Relaxed structures from a DFT study of SiI3N(CH3)2 adsorbed on Si-terminated Mo3Si(110)

They can include metastable forms and reference structures, such as a clean host or a free molecule. Learned potentials proposed many of the starting structures, and made any amorphous part.

A slab (C2H6I3Mo48NSi25), relaxed in rev-vdW-DF2 with the first 32 atoms held:
85
Lattice="11.9807 0 0 -3.9936 11.2955 0 0 0 27.5" pbc="T T F"
Si 5.99 0 6
Si 9.984 1.412 6
Si 1.997 2.824 6
Si 5.99 4.236 6
Si -1.997 5.648 6
Si 1.997 7.06 6
Si 5.99 8.472 6
Si -1.997 9.884 6
Mo 0.499 0.706 6.865
Mo 3.494 0.706 6.865
Mo -0.499 3.53 6.865
Mo 8.486 3.53 6.865
Mo 4.493 6.354 6.865
Mo 7.488 6.354 6.865
Mo 0.499 9.178 6.865
Mo 3.494 9.178 6.865
Mo 7.987 0.706 7.729
Mo 5.99 2.118 7.729
Mo 3.994 3.53 7.729
Mo 1.997 4.942 7.729
Mo 0 6.354 7.729
Mo -1.997 7.766 7.729
Mo 7.987 9.178 7.729
Mo 5.99 10.589 7.729
Mo 1.498 2.118 8.594
Mo 10.483 2.118 8.594
Mo 6.489 4.942 8.594
Mo 9.485 4.942 8.594
Mo 2.496 7.766 8.594
Mo 5.491 7.766 8.594
Mo -1.498 10.589 8.594
Mo 1.498 10.589 8.594
Si 0.006 0.006 9.449
Si 3.983 1.4 9.435
Si 7.998 2.833 9.437
Si -0.01 4.227 9.432
Si 4.004 5.66 9.432
Si 0.004 8.488 9.436
Si 3.992 9.87 9.436
Si 7.979 7.053 9.453
Mo 9.446 0.613 10.317
Mo 6.546 0.794 10.314
Mo 5.432 3.448 10.32
Mo 2.557 3.612 10.32
Mo 1.439 6.265 10.313
Mo -1.457 6.447 10.307
Mo -2.576 9.107 10.318
Mo 6.569 9.25 10.323
Mo 9.987 3.537 11.149
Mo 1.996 0.709 11.169
Mo 0.009 2.128 11.151
Mo 7.981 4.939 11.165
Mo 5.989 6.35 11.168
Mo 3.99 7.759 11.152
Mo 1.997 9.177 11.15
Mo -0.001 10.592 11.159
Mo 4.445 2.051 12.098
Mo 7.52 2.182 12.107
Mo 0.462 4.878 12.106
Mo 3.544 5.008 12.099
Mo -0.437 7.835 12.069
Mo 4.423 10.502 12.067
Mo 8.424 7.677 12.203
Mo 7.566 10.703 12.203
Si 6.036 0.062 12.686
Si 9.907 1.383 12.663
Si 2.039 2.887 12.696
Si 5.945 4.173 12.698
Si -1.926 5.704 12.661
Si 1.958 6.994 12.679
Si 6.019 8.56 12.666
Si -2.026 9.794 12.671
H 0.419 8.967 14.815
H 3.942 0.024 14.933
I 7.498 11.243 15.073
I 8.249 7.273 15.194
H -0.771 7.767 15.391
H 2.417 0.615 15.633
C -0.335 8.755 15.595
N -1.361 9.798 15.559
C -0.796 11.143 15.727
Si -2.971 9.495 16.082
H 0.176 8.724 16.575
H -0.304 11.249 16.711
I -3.233 9.47 18.549

A slab (C2H6I3Mo48NSi25), relaxed in rev-vdW-DF2 with the first 32 atoms held:
85
Lattice="11.9807 0 0 -3.9936 11.2955 0 0 0 27.5" pbc="T T F"
Si 5.99 0 6
Si 9.984 1.412 6
Si 1.997 2.824 6
Si 5.99 4.236 6
Si -1.997 5.648 6
Si 1.997 7.06 6
Si 5.99 8.472 6
Si -1.997 9.884 6
Mo 0.499 0.706 6.865
Mo 3.494 0.706 6.865
Mo -0.499 3.53 6.865
Mo 8.486 3.53 6.865
Mo 4.493 6.354 6.865
Mo 7.488 6.354 6.865
Mo 0.499 9.178 6.865
Mo 3.494 9.178 6.865
Mo 7.987 0.706 7.729
Mo 5.99 2.118 7.729
Mo 3.994 3.53 7.729
Mo 1.997 4.942 7.729
Mo 0 6.354 7.729
Mo -1.997 7.766 7.729
Mo 7.987 9.178 7.729
Mo 5.99 10.589 7.729
Mo 1.498 2.118 8.594
Mo 10.483 2.118 8.594
Mo 6.489 4.942 8.594
Mo 9.485 4.942 8.594
Mo 2.496 7.766 8.594
Mo 5.491 7.766 8.594
Mo -1.498 10.589 8.594
Mo 1.498 10.589 8.594
Si 3.983 1.4 9.432
Si 7.997 2.832 9.432
Si -0.011 4.226 9.437
Si 4.004 5.66 9.435
Si 7.981 7.054 9.449
Si 0.002 8.485 9.436
Si 3.989 9.867 9.436
Si 0.008 0.007 9.453
Mo 9.444 0.612 10.307
Mo 6.548 0.795 10.313
Mo 5.431 3.447 10.32
Mo 2.555 3.612 10.32
Mo 1.441 6.265 10.314
Mo -1.459 6.447 10.317
Mo -2.575 9.105 10.323
Mo 6.569 9.249 10.318
Mo 9.981 3.523 11.149
Mo 1.998 0.709 11.167
Mo 0.006 2.121 11.165
Mo 7.979 4.932 11.151
Mo 5.992 6.351 11.169
Mo 3.995 7.763 11.159
Mo 1.997 9.178 11.15
Mo 0.003 10.597 11.152
Mo 4.444 2.052 12.099
Mo 7.526 2.182 12.106
Mo 0.467 4.878 12.107
Mo 3.542 5.008 12.098
Mo -0.43 7.853 12.068
Mo 4.43 10.52 12.068
Mo 8.408 7.652 12.204
Mo 7.551 10.678 12.203
Si 6.029 0.066 12.679
Si 9.913 1.356 12.661
Si 2.042 2.886 12.698
Si 5.948 4.173 12.696
Si -1.92 5.677 12.663
Si 1.951 6.998 12.686
Si 6.02 8.561 12.671
Si -2.026 9.795 12.667
H 3.574 9.388 14.817
H 4.045 7.034 14.926
I 8.477 7.111 15.074
I 7.724 11.081 15.193
H 4.762 10.585 15.402
H 5.572 6.441 15.619
N 5.355 8.553 15.557
C 4.327 9.595 15.598
C 4.792 7.207 15.72
Si 6.963 8.858 16.081
H 3.816 9.619 16.578
H 4.302 7.095 16.704
I 7.22 8.883 18.549

A slab (C2H6I3Mo48NSi25), relaxed in rev-vdW-DF2 with the first 32 atoms held:
85
Lattice="11.9807 0 0 -3.9936 11.2955 0 0 0 27.5" pbc="T T F"
Si 5.99 0 6
Si 9.984 1.412 6
Si 1.997 2.824 6
Si 5.99 4.236 6
Si -1.997 5.648 6
Si 1.997 7.06 6
Si 5.99 8.472 6
Si -1.997 9.884 6
Mo 0.499 0.706 6.865
Mo 3.494 0.706 6.865
Mo -0.499 3.53 6.865
Mo 8.486 3.53 6.865
Mo 4.493 6.354 6.865
Mo 7.488 6.354 6.865
Mo 0.499 9.178 6.865
Mo 3.494 9.178 6.865
Mo 7.987 0.706 7.729
Mo 5.99 2.118 7.729
Mo 3.994 3.53 7.729
Mo 1.997 4.942 7.729
Mo 0 6.354 7.729
Mo -1.997 7.766 7.729
Mo 7.987 9.178 7.729
Mo 5.99 10.589 7.729
Mo 1.498 2.118 8.594
Mo 10.483 2.118 8.594
Mo 6.489 4.942 8.594
Mo 9.485 4.942 8.594
Mo 2.496 7.766 8.594
Mo 5.491 7.766 8.594
Mo -1.498 10.589 8.594
Mo 1.498 10.589 8.594
Si 0.007 0.005 9.449
Si 3.984 1.402 9.432
Si 7.998 2.833 9.438
Si -0.011 4.228 9.434
Si 4.004 5.66 9.432
Si 0.004 8.487 9.438
Si 3.992 9.871 9.438
Si 7.979 7.052 9.452
Mo 9.45 0.613 10.322
Mo 6.548 0.794 10.316
Mo 5.433 3.448 10.32
Mo 2.557 3.615 10.32
Mo 1.438 6.267 10.315
Mo -1.455 6.448 10.309
Mo -2.575 9.104 10.314
Mo 6.567 9.249 10.32
Mo 0.002 10.595 11.149
Mo 1.998 0.712 11.161
Mo 0.009 2.129 11.152
Mo 9.987 3.534 11.152
Mo 7.982 4.939 11.166
Mo 5.988 6.351 11.166
Mo 3.987 7.758 11.153
Mo 1.996 9.178 11.153
Mo 4.444 2.049 12.098
Mo 7.521 2.179 12.108
Mo 0.463 4.877 12.109
Mo 3.542 5.008 12.099
Mo -0.439 7.836 12.079
Mo 4.419 10.505 12.069
Mo 8.411 7.66 12.194
Mo 7.568 10.699 12.2
Si -2.026 9.795 12.647
Si 6.028 0.059 12.691
Si 9.912 1.375 12.678
Si 2.041 2.883 12.695
Si 5.944 4.172 12.697
Si -1.923 5.704 12.662
Si 1.953 6.996 12.685
Si 6.015 8.566 12.664
I 8.133 7.189 15.139
I 7.629 11.24 15.052
I -0.653 9.586 16.035
Si -3.099 9.362 16.261
H 6.366 9.389 17.317
N 8.405 9.35 17.9
C 6.981 9.237 18.214
H 6.746 8.24 18.627
H -1.66 9.267 18.781
H 6.696 10.001 18.958
C -2.714 9.154 19.057
H -2.858 8.148 19.493
H -2.953 9.902 19.833

A slab (C2H6I3Mo48NSi25), relaxed in rev-vdW-DF2 with the first 32 atoms held:
85
Lattice="11.9807 0 0 -3.9936 11.2955 0 0 0 27.5" pbc="T T F"
Si 5.99 0 6
Si 9.984 1.412 6
Si 1.997 2.824 6
Si 5.99 4.236 6
Si -1.997 5.648 6
Si 1.997 7.06 6
Si 5.99 8.472 6
Si -1.997 9.884 6
Mo 0.499 0.706 6.865
Mo 3.494 0.706 6.865
Mo -0.499 3.53 6.865
Mo 8.486 3.53 6.865
Mo 4.493 6.354 6.865
Mo 7.488 6.354 6.865
Mo 0.499 9.178 6.865
Mo 3.494 9.178 6.865
Mo 7.987 0.706 7.729
Mo 5.99 2.118 7.729
Mo 3.994 3.53 7.729
Mo 1.997 4.942 7.729
Mo 0 6.354 7.729
Mo -1.997 7.766 7.729
Mo 7.987 9.178 7.729
Mo 5.99 10.589 7.729
Mo 1.498 2.118 8.594
Mo 10.483 2.118 8.594
Mo 6.489 4.942 8.594
Mo 9.485 4.942 8.594
Mo 2.496 7.766 8.594
Mo 5.491 7.766 8.594
Mo -1.498 10.589 8.594
Mo 1.498 10.589 8.594
Si 0.011 0.011 9.441
Si 3.986 1.392 9.441
Si 7.989 2.827 9.444
Si -0.007 4.227 9.432
Si 4.003 5.659 9.434
Si 7.984 7.055 9.444
Si 0.008 8.493 9.439
Si 3.984 9.873 9.44
Mo 9.412 0.628 10.316
Mo 6.552 0.798 10.334
Mo 5.445 3.439 10.31
Mo 2.556 3.612 10.312
Mo 1.435 6.271 10.313
Mo -1.451 6.446 10.308
Mo -2.56 9.087 10.333
Mo 6.564 9.249 10.313
Mo 9.986 3.531 11.135
Mo 1.999 0.7 11.165
Mo 0.008 2.123 11.153
Mo 7.989 4.942 11.151
Mo 5.99 6.353 11.156
Mo 3.989 7.765 11.153
Mo 1.998 9.187 11.163
Mo 0.001 10.59 11.171
Mo 4.446 2.06 12.091
Mo 0.465 4.875 12.104
Mo 3.523 5.01 12.091
Mo -0.444 7.837 12.08
Mo 4.433 10.521 12.095
Mo 7.545 10.651 12.095
Mo 7.571 2.256 12.185
Mo 8.411 7.639 12.193
Si 6.047 0.095 12.702
Si 9.974 1.329 12.659
Si 2.043 2.884 12.686
Si 5.915 4.203 12.672
Si -1.915 5.683 12.656
Si 1.946 7.004 12.68
Si 6.017 8.552 12.665
Si -2.052 9.796 12.702
H 3.885 5.836 14.829
I 8.401 2.92 15.065
H 5.252 6.915 15.189
I 8.238 7.169 15.219
H 4.03 3.472 15.293
C 4.708 6.03 15.542
N 5.583 4.859 15.591
H 5.516 2.77 15.979
C 4.857 3.649 16
Si 7.248 4.971 16.008
H 4.264 6.243 16.532
H 4.443 3.761 17.018
I 7.643 4.956 18.467

A slab (C2H6I3Mo48NSi25), relaxed in rev-vdW-DF2 with the first 32 atoms held:
85
Lattice="11.9807 0 0 -3.9936 11.2955 0 0 0 27.5" pbc="T T F"
Si 5.99 0 6
Si 9.984 1.412 6
Si 1.997 2.824 6
Si 5.99 4.236 6
Si -1.997 5.648 6
Si 1.997 7.06 6
Si 5.99 8.472 6
Si -1.997 9.884 6
Mo 0.499 0.706 6.865
Mo 3.494 0.706 6.865
Mo -0.499 3.53 6.865
Mo 8.486 3.53 6.865
Mo 4.493 6.354 6.865
Mo 7.488 6.354 6.865
Mo 0.499 9.178 6.865
Mo 3.494 9.178 6.865
Mo 7.987 0.706 7.729
Mo 5.99 2.118 7.729
Mo 3.994 3.53 7.729
Mo 1.997 4.942 7.729
Mo 0 6.354 7.729
Mo -1.997 7.766 7.729
Mo 7.987 9.178 7.729
Mo 5.99 10.589 7.729
Mo 1.498 2.118 8.594
Mo 10.483 2.118 8.594
Mo 6.489 4.942 8.594
Mo 9.485 4.942 8.594
Mo 2.496 7.766 8.594
Mo 5.491 7.766 8.594
Mo -1.498 10.589 8.594
Mo 1.498 10.589 8.594
Si 0.01 0.011 9.44
Si 3.986 1.391 9.439
Si 7.99 2.828 9.444
Si -0.01 4.224 9.434
Si 4 5.657 9.432
Si 7.985 7.057 9.444
Si 0.008 8.492 9.441
Si 3.983 9.872 9.441
Mo 9.41 0.634 10.313
Mo 6.554 0.797 10.333
Mo 5.444 3.438 10.307
Mo 2.559 3.613 10.313
Mo 1.438 6.272 10.312
Mo -1.452 6.444 10.31
Mo -2.559 9.086 10.334
Mo 6.562 9.255 10.316
Mo 5.988 6.353 11.135
Mo 1.996 0.697 11.163
Mo 0.004 2.119 11.153
Mo 9.985 3.53 11.156
Mo 7.985 4.941 11.151
Mo 3.986 7.761 11.153
Mo 1.995 9.184 11.165
Mo -0.001 10.59 11.171
Mo 4.438 2.046 12.08
Mo 0.471 4.874 12.091
Mo 3.528 5.008 12.104
Mo -0.453 7.824 12.091
Mo 4.435 10.529 12.095
Mo 7.547 10.659 12.095
Mo 7.563 2.244 12.192
Mo 8.403 7.628 12.186
Si 6.045 0.088 12.702
Si 9.957 1.332 12.665
Si 2.047 2.879 12.68
Si 5.909 4.201 12.656
Si -1.921 5.681 12.672
Si 1.951 7 12.686
Si 6.001 8.554 12.659
Si -2.054 9.789 12.702
H 0.108 4.048 14.826
I 7.574 6.969 15.065
I 7.736 2.721 15.221
H 10.721 2.971 15.189
H -0.034 6.413 15.287
C -0.715 3.856 15.54
N -1.588 5.029 15.589
Si 8.728 4.918 16.008
C -0.86 6.238 15.997
H -1.518 7.118 15.976
H -0.269 3.643 16.529
H -0.444 6.126 17.014
I 8.335 4.935 18.467

A slab (C2H6I3Mo48NSi25), relaxed in rev-vdW-DF2 with the first 32 atoms held:
85
Lattice="11.9807 0 0 -3.9936 11.2955 0 0 0 27.5" pbc="T T F"
Si 5.99 0 6
Si 9.984 1.412 6
Si 1.997 2.824 6
Si 5.99 4.236 6
Si -1.997 5.648 6
Si 1.997 7.06 6
Si 5.99 8.472 6
Si -1.997 9.884 6
Mo 0.499 0.706 6.865
Mo 3.494 0.706 6.865
Mo -0.499 3.53 6.865
Mo 8.486 3.53 6.865
Mo 4.493 6.354 6.865
Mo 7.488 6.354 6.865
Mo 0.499 9.178 6.865
Mo 3.494 9.178 6.865
Mo 7.987 0.706 7.729
Mo 5.99 2.118 7.729
Mo 3.994 3.53 7.729
Mo 1.997 4.942 7.729
Mo 0 6.354 7.729
Mo -1.997 7.766 7.729
Mo 7.987 9.178 7.729
Mo 5.99 10.589 7.729
Mo 1.498 2.118 8.594
Mo 10.483 2.118 8.594
Mo 6.489 4.942 8.594
Mo 9.485 4.942 8.594
Mo 2.496 7.766 8.594
Mo 5.491 7.766 8.594
Mo -1.498 10.589 8.594
Mo 1.498 10.589 8.594
Si 0.011 0.019 9.439
Si 3.992 1.413 9.445
Si 7.99 2.828 9.447
Si -0.009 4.225 9.436
Si 4.001 5.653 9.434
Si 7.983 7.057 9.442
Si 0.003 8.471 9.448
Si 3.976 9.865 9.441
Mo 9.405 0.637 10.291
Mo 6.542 0.789 10.313
Mo 2.571 3.617 10.323
Mo 1.439 6.265 10.316
Mo -1.462 6.43 10.345
Mo -2.546 9.093 10.307
Mo 6.554 9.256 10.292
Mo 5.473 3.452 10.362
Mo 5.992 6.344 11.121
Mo 2.002 0.714 11.159
Mo 0.008 2.14 11.15
Mo 9.976 3.534 11.166
Mo 7.998 4.949 11.156
Mo 3.982 7.741 11.154
Mo 1.984 9.162 11.156
Mo -0.006 10.589 11.152
Mo 7.546 10.676 12.032
Mo 4.467 2.065 12.097
Mo 0.441 4.888 12.094
Mo 3.566 4.998 12.122
Mo 8.408 7.662 12.127
Mo -0.48 7.803 12.104
Mo 4.437 10.51 12.065
Mo 7.557 2.197 12.198
Si 9.957 1.308 12.644
Si 5.972 8.538 12.644
Si 6.024 0.043 12.668
Si 2.046 2.899 12.691
Si 1.942 6.982 12.693
Si -2.055 9.808 12.686
Si 6.039 4.28 12.826
Si 9.956 5.656 12.842
H 10.279 3.167 14.508
N 9.633 5.194 14.75
Si 7.636 4.819 14.939
I 7.102 7.763 14.919
H -0.438 4.312 15.016
I 7.688 2.123 15.075
C 10.483 4.031 15.145
H -2.265 7.286 15.243
H -0.752 6.385 15.463
C -1.845 6.335 15.582
H 10.304 3.775 16.201
H -2.093 6.169 16.64
I 7.357 5.005 17.508
